Relaxed structures: CsMgAgSe2

One point defect at a time was put into CsMgAgSe2: Se vacancy; Ag vacancy. The perfect cell has 30 atoms. Its lattice was held, and the atoms relaxed.

CsMgAgSe2 (C2/m), relaxed in r2SCAN (VASP):
{"group": "C2/m", "cell": {"a": 6.407, "b": 14.735, "c": 6.464, "beta": 90.0}, "sites": [["Ag", "4e", 0.25, 0.25, 0], ["Cs", "4i", 0.2499, 0.5, 0.7725], ["Mg", "4h", 0, 0.25, 0.5], ["Se", "8j", 0.25, 0.3564, 0.2975]]}

CsMgAgSe2 (C2/m), relaxed in PBEsol (VASP):
{"group": "C2/m", "cell": {"a": 6.363, "b": 14.536, "c": 6.303, "beta": 90.0}, "sites": [["Ag", "4e", 0.25, 0.25, 0], ["Cs", "4i", 0.25, 0.5, 0.2263], ["Mg", "4h", 0, 0.25, 0.5], ["Se", "8j", 0.25, 0.1397, 0.2955]]}

A neutral Se vacancy in CsMgAgSe2 (C2/m), 30-atom cell, relaxed in r2SCAN (VASP):
29
Lattice="-6.4066 0 6.4645 3.2033 -7.3677 6.4645 3.2033 7.3677 6.4645" pbc="T T T"
Mg -1.629 0.034 3.184
Se -0.008 1.559 4.547
Cs -0.024 -3.62 4.959
Ag -3.383 0.003 6.399
Ag 0.006 -0.001 6.473
Cs 3.182 -3.716 8.024
Cs 0.056 3.672 7.953
Se 3.167 6.104 8.092
Se -3.172 1.558 8.341
Se 0.044 -1.559 8.403
Se -0.207 -5.812 8.516
Se 3.383 1.484 8.531
Mg -4.834 0.034 9.619
Mg -1.597 -0.012 9.686
Mg 1.641 -0.015 9.76
Mg 4.893 -0.143 9.918
Se -3.255 -1.542 11.002
Se -0.004 1.54 11.034
Se 0.122 5.722 11.01
Se 3.14 -1.625 11.131
Cs 0.024 -3.663 11.516
Cs -3.194 3.658 11.48
Ag -3.112 -0.033 13
Ag 0.028 -0.018 12.976
Ag 3.214 0.018 13.015
Cs -0.026 3.739 14.36
Se -0.01 -1.641 14.861
Mg 1.531 -0.137 16.346
Ag 0.023 0.154 18.677

A neutral Se vacancy in CsMgAgSe2 (C2/m), 30-atom cell, relaxed in PBEsol (VASP):
29
Lattice="-6.3633 0 6.3029 3.1816 -7.2681 6.3029 3.1816 7.2681 6.3029" pbc="T T T"
Mg -1.631 0.041 3.139
Mg 1.559 0.04 3.118
Se -0.022 1.609 4.464
Cs -0.036 -3.564 4.836
Ag -3.493 0.008 6.244
Ag -0.047 0 6.315
Cs 3.161 -3.671 7.801
Cs 0.034 3.638 7.752
Se 3.14 5.961 7.911
Se -3.169 1.588 8.125
Se 0.039 -1.601 8.172
Se -0.203 -5.697 8.267
Se 3.365 1.531 8.291
Mg -1.589 -0.018 9.435
Mg 1.629 -0.007 9.487
Mg 4.852 -0.127 9.652
Se 3.115 -1.657 10.843
Se -3.226 -1.577 10.752
Se -0.003 1.577 10.755
Se 0.102 5.596 10.769
Cs 0.022 -3.606 11.22
Cs -3.18 3.615 11.198
Ag 0.131 -0.009 12.639
Ag -2.952 -0.035 12.673
Ag 3.31 0.017 12.661
Cs -0.025 3.691 14.009
Se -0.011 -1.667 14.457
Mg 1.511 -0.129 15.939
Ag -0.02 0.118 18.264

A neutral Ag vacancy in CsMgAgSe2 (C2/m), 30-atom cell, spin-polarized, relaxed in r2SCAN (VASP):
{"group": "P-1", "cell": {"a": 9.101, "b": 10.312, "c": 10.312, "alpha": 91.2, "beta": 103.1, "gamma": 103.1}, "sites": [["Ag", "1g", 0, 0.5, 0.5], ["Ag", "2i", 0.3158, 0.6654, 0.6641], ["Ag", "2i", 0.3713, 0.178, 0.1782], ["Cs", "2i", 0.0781, 0.1746, 0.6739], ["Cs", "2i", 0.2563, 0.4848, 0.9905], ["Cs", "2i", 0.4019, 0.8381, 0.3407], ["Mg", "2i", 0.0132, 0.2287, 0.2442], ["Mg", "2i", 0.3225, 0.9339, 0.9208], ["Mg", "2i", 0.3359, 0.4126, 0.4156], ["Se", "2i", 0.0686, 0.8624, 0.0044], ["Se", "2i", 0.0924, 0.4905, 0.2885], ["Se", "2i", 0.2259, 0.8766, 0.6628], ["Se", "2i", 0.2537, 0.1558, 0.3759], ["Se", "2i", 0.4274, 0.465, 0.6724], ["Se", "2i", 0.4623, 0.1847, 0.9663]]}

A neutral Ag vacancy in CsMgAgSe2 (C2/m), 30-atom cell, spin-polarized, relaxed in PBEsol (VASP):
{"group": "P-1", "cell": {"a": 8.956, "b": 10.133, "c": 10.133, "alpha": 91.66, "beta": 102.4, "gamma": 102.4}, "sites": [["Ag", "1g", 0, 0.5, 0.5], ["Ag", "2i", 0.3133, 0.6635, 0.6628], ["Ag", "2i", 0.3762, 0.1805, 0.1806], ["Cs", "2i", 0.0789, 0.1758, 0.6728], ["Cs", "2i", 0.2563, 0.4855, 0.9904], ["Cs", "2i", 0.4015, 0.8377, 0.3411], ["Mg", "2i", 0.0139, 0.2273, 0.2431], ["Mg", "2i", 0.3219, 0.9347, 0.9215], ["Mg", "2i", 0.3359, 0.4124, 0.4153], ["Se", "2i", 0.0648, 0.8683, 0.0078], ["Se", "2i", 0.0908, 0.4937, 0.2852], ["Se", "2i", 0.2268, 0.879, 0.6583], ["Se", "2i", 0.2552, 0.1511, 0.379], ["Se", "2i", 0.4269, 0.4615, 0.6769], ["Se", "2i", 0.4626, 0.1895, 0.964]]}
